Relaxed point defects in AsON (Pmn21)

Each is one defect in a periodic cell, named by the atoms that it adds and removes. Nearby atoms may have rearranged, and its site needn't be the most stable one. Unless it was free, the lattice is the bulk crystal's, which may come from another functional.

One interstitial H atom (As24HN24O24, charge +1), loosely relaxed in r2SCAN+rVV10:
73
Lattice="-8.2623 0 4.7707 -8.2623 0 -4.7707 0 -9.4086 4.7707" pbc="T T T"
O -8.261 -2.026 -3.275
As -9.669 -0.933 -2.555
As -6.855 -0.934 -2.557
N -8.261 -4.983 -1.455
N -8.26 -0.403 -1.532
N -11.016 -0.293 -1.509
N -5.505 -0.298 -1.509
O -12.399 -2.738 -0.775
O -9.65 -2.728 -0.77
O -6.874 -2.728 -0.768
O -4.124 -2.74 -0.776
As -8.262 -8.491 -0.159
As -11.024 -3.769 -0.099
As -5.501 -3.769 -0.097
As -8.262 -3.745 -0.105
N -9.637 -9.107 0.879
N -6.885 -9.106 0.88
N -12.398 -4.402 0.926
N -9.628 -4.366 0.948
N -6.896 -4.367 0.95
N -4.125 -4.403 0.925
O -11.022 -6.682 1.582
O -8.262 -6.66 1.627
O -5.502 -6.683 1.586
O -13.763 -1.982 1.591
O -11.024 -1.991 1.605
O -8.262 -1.995 1.591
O -5.5 -1.99 1.604
O -2.762 -1.981 1.594
As -9.669 -5.638 2.233
As -6.855 -5.638 2.237
As -12.384 -0.918 2.246
As -4.14 -0.916 2.247
As -15.15 -5.61 2.288
As -12.409 -5.643 2.277
As -4.114 -5.642 2.276
As -1.374 -5.609 2.286
As -9.641 -0.948 2.251
As -6.882 -0.948 2.25
N -13.771 -5.02 3.329
N -11.013 -5.041 3.308
N -5.507 -5.035 3.306
N -2.75 -5.023 3.329
N -11.011 -0.284 3.262
N -8.26 -0.319 3.27
N -5.511 -0.285 3.263
N -8.261 -5.042 3.432
O -9.606 -7.475 3.961
O -6.916 -7.476 3.96
O -15.156 -7.426 3.979
O -12.385 -7.424 3.971
O -4.139 -7.426 3.97
O -1.368 -7.427 3.978
O -9.654 -2.698 3.988
O -6.87 -2.698 3.989
H -8.267 -5.817 4.128
As -8.262 -8.576 4.608
As -13.769 -8.468 4.625
As -11.015 -8.484 4.63
As -5.51 -8.486 4.627
As -2.756 -8.468 4.625
As -11.018 -3.79 4.647
As -5.507 -3.788 4.648
As -8.262 -3.515 4.855
N -9.638 -9.143 5.645
N -6.884 -9.142 5.645
N -12.392 -9.105 5.65
N -4.131 -9.105 5.65
N -9.643 -4.362 5.705
N -6.88 -4.365 5.703
O -10.996 -6.663 6.369
O -5.527 -6.664 6.372
O -8.262 -6.63 6.367
